Relaxed structures: Im-3m Cs(110) on I41md NbAs(101)

4 cells of Cs(110) on 5 of NbAs(101), with [1-11] along [1-5-1]; the film is strained by −0.9% and −0.9% in the plane and +0.5% along its normal. The learned potential PET-MAD placed the film on the substrate, for up to three pairs of terminations. DFT then relaxed up to 6 Å on each side of the interface, with the rest of the substrate held and the rest of the film rigid, and the same atoms of each slab alone.

The interface (As40Cs12Nb40), relaxed in r2SCAN+rVV10:
92
Lattice="-8.6339 -6.1083 0 8.6339 -6.1083 0 0 0 38.4" pbc="T T F"
Nb -5.182 -8.361 7.363
Nb -1.729 -8.361 7.363
Nb 1.725 -8.361 7.363
Nb 5.178 -8.361 7.363
Nb -0.002 -2.252 7.363
Nb -6.905 -6.129 8.062
Nb -3.452 -6.129 8.062
Nb 0.002 -6.129 8.062
Nb 3.455 -6.129 8.062
Nb 6.909 -6.129 8.062
As 0.001 -10.17 8.368
As -5.18 -4.061 8.368
As -1.726 -4.061 8.368
As 1.727 -4.061 8.368
As 5.181 -4.061 8.368
As -5.18 -7.309 9.573
As -1.726 -7.309 9.573
As 1.727 -7.309 9.573
As 5.181 -7.309 9.573
As 0 -1.2 9.573
Nb -1.727 -9.759 10.439
Nb 1.726 -9.759 10.439
Nb -3.454 -3.651 10.439
Nb -0.001 -3.651 10.439
Nb 3.453 -3.651 10.439
Nb -6.905 -6.916 11.416
Nb -3.451 -6.916 11.416
Nb 0.002 -6.916 11.416
Nb 3.456 -6.916 11.416
Nb 6.909 -6.916 11.416
As 0 -11.113 11.876
As -5.181 -5.005 11.876
As -1.727 -5.005 11.876
As 1.726 -5.005 11.876
As 5.18 -5.005 11.876
As -5.18 -8.387 12.714
As -1.727 -8.387 12.714
As 1.727 -8.387 12.714
As 5.18 -8.387 12.714
As 0 -2.279 12.714
Nb -1.727 -10.763 13.814
Nb 1.727 -10.763 13.814
Nb -3.454 -4.655 13.814
Nb 0 -4.655 13.814
Nb 3.454 -4.655 13.814
Nb 3.456 -7.945 14.648
Nb -1.729 -1.837 14.648
Nb -3.453 -7.941 14.652
Nb 0.002 -7.945 14.652
Nb 1.725 -1.837 14.652
As -0.004 -12.161 15.217
As -5.179 -6.052 15.222
As -1.728 -6.052 15.222
As 1.731 -6.052 15.217
As 5.181 -6.047 15.204
As -1.732 -9.35 16.019
As 1.735 -9.368 16.013
As -3.453 -3.262 16.019
As -0.007 -3.259 16.013
As 3.459 -3.242 16.019
Nb -6.912 -5.594 17.191
Nb -3.453 -5.599 17.211
Nb 0.006 -5.593 17.191
Nb 3.458 -5.569 17.189
Nb 6.904 -5.569 17.189
Nb 0.023 -8.926 17.917
Nb 3.436 -8.932 17.943
Nb -1.709 -2.824 17.944
Nb 1.704 -2.817 17.917
Nb -3.453 -8.923 17.955
As 5.181 -7.05 18.391
As 1.747 -7.023 18.511
As -0.018 -0.915 18.512
As -5.195 -7.032 18.561
As -1.71 -7.033 18.559
As 1.736 -10.388 19.4
As -1.666 -10.294 19.398
As -0.008 -4.279 19.4
As -3.453 -4.178 19.375
As 3.393 -4.186 19.398
Cs 0.47 -7.835 21.553
Cs -3.443 -6.719 21.565
Cs 5.174 -6.253 21.561
Cs 1.278 -1.722 21.551
Cs -3.263 -8.608 26.584
Cs -7.58 -5.553 26.584
Cs 1.054 -5.553 26.584
Cs -3.263 -2.499 26.584
Cs 1.055 -8.609 30.955
Cs -3.262 -5.555 30.955
Cs 5.372 -5.555 30.955
Cs 1.055 -2.501 30.955

The strained slab of Im-3m Cs(110) alone (Cs12), relaxed in r2SCAN+rVV10:
12
Lattice="-8.6339 -6.1083 0 8.6339 -6.1083 0 0 0 22.4" pbc="T T F"
Cs 1.073 -8.607 6.834
Cs 5.393 -5.552 6.813
Cs -3.245 -5.548 6.817
Cs 1.069 -2.517 6.843
Cs -3.238 -8.609 11.217
Cs -7.555 -5.555 11.217
Cs 1.079 -5.555 11.217
Cs -3.238 -2.501 11.217
Cs 1.08 -8.61 15.587
Cs -3.237 -5.556 15.587
Cs 5.397 -5.556 15.587
Cs 1.08 -2.502 15.587

The interface (As40Cs12Nb40), relaxed in r2SCAN+rVV10:
92
Lattice="-8.6339 -6.1083 0 8.6339 -6.1083 0 0 0 38.4" pbc="T T F"
As -5.204 -7.483 7.247
As -1.75 -7.483 7.247
As 1.703 -7.483 7.247
As 5.157 -7.483 7.247
As -0.023 -1.375 7.247
Nb -1.725 -9.634 8.517
Nb 1.729 -9.634 8.517
Nb -3.452 -3.526 8.517
Nb 0.002 -3.526 8.517
Nb 3.455 -3.526 8.517
Nb -6.91 -7.019 9.206
Nb -3.456 -7.019 9.206
Nb -0.003 -7.019 9.206
Nb 3.451 -7.019 9.206
Nb 6.904 -7.019 9.206
As 0.001 -11.181 9.738
As -5.18 -5.072 9.738
As -1.726 -5.072 9.738
As 1.727 -5.072 9.738
As 5.181 -5.072 9.738
As -5.184 -8.37 10.666
As -1.731 -8.37 10.666
As 1.723 -8.37 10.666
As 5.177 -8.37 10.666
As -0.004 -2.261 10.666
Nb -1.727 -10.768 11.721
Nb 1.727 -10.768 11.721
Nb -3.454 -4.66 11.721
Nb 0 -4.66 11.721
Nb 3.453 -4.66 11.721
Nb -3.453 -7.953 12.562
Nb 0 -7.953 12.562
Nb 3.454 -7.953 12.562
Nb -1.727 -1.845 12.562
Nb 1.727 -1.845 12.562
As 0 -12.174 13.118
As -5.18 -6.066 13.118
As -1.727 -6.066 13.118
As 1.727 -6.066 13.118
As 5.18 -6.066 13.118
As -1.727 -9.364 13.946
As 1.727 -9.364 13.946
As -3.454 -3.255 13.946
As 0 -3.255 13.946
As 3.454 -3.255 13.946
Nb -6.907 -5.633 15.038
Nb -3.45 -5.628 15.049
Nb 6.903 -5.627 15.049
Nb 0.002 -5.631 15.051
Nb 3.452 -5.631 15.052
Nb -3.455 -8.927 15.879
Nb -0.002 -8.931 15.884
Nb 3.455 -8.931 15.884
Nb -1.725 -2.818 15.879
Nb 1.727 -2.812 15.875
As -5.176 -7.033 16.437
As -1.724 -7.033 16.448
As 5.178 -7.033 16.448
As -0.005 -0.925 16.438
As 1.727 -7.034 16.456
As 1.726 -10.377 17.236
As -1.744 -10.351 17.261
As -3.438 -4.244 17.26
As 0.004 -4.24 17.255
As 3.451 -4.24 17.256
Nb -6.907 -6.625 18.344
Nb -3.461 -6.602 18.355
Nb -0.007 -6.59 18.374
Nb 3.459 -6.59 18.374
Nb 6.914 -6.601 18.355
Nb -3.48 -9.718 19.033
Nb 0.019 -9.741 18.996
Nb 3.434 -9.743 18.995
Nb -1.701 -3.614 19.031
Nb 1.727 -3.519 18.988
As -1.708 -7.982 19.796
As 5.162 -7.984 19.793
As 1.727 -7.955 19.863
As -5.156 -7.901 19.947
As -0.027 -1.795 19.943
Cs -6.93 -5.496 22.031
Cs 1.708 -5.012 22.042
Cs -2.826 -5.892 22.242
Cs 6.248 -5.897 22.245
Cs -1.647 -9.767 26.755
Cs -5.963 -6.712 26.755
Cs 2.67 -6.712 26.755
Cs -1.647 -3.658 26.755
Cs 2.672 -9.768 31.125
Cs -1.645 -6.714 31.125
Cs 6.989 -6.714 31.125
Cs 2.672 -3.66 31.125
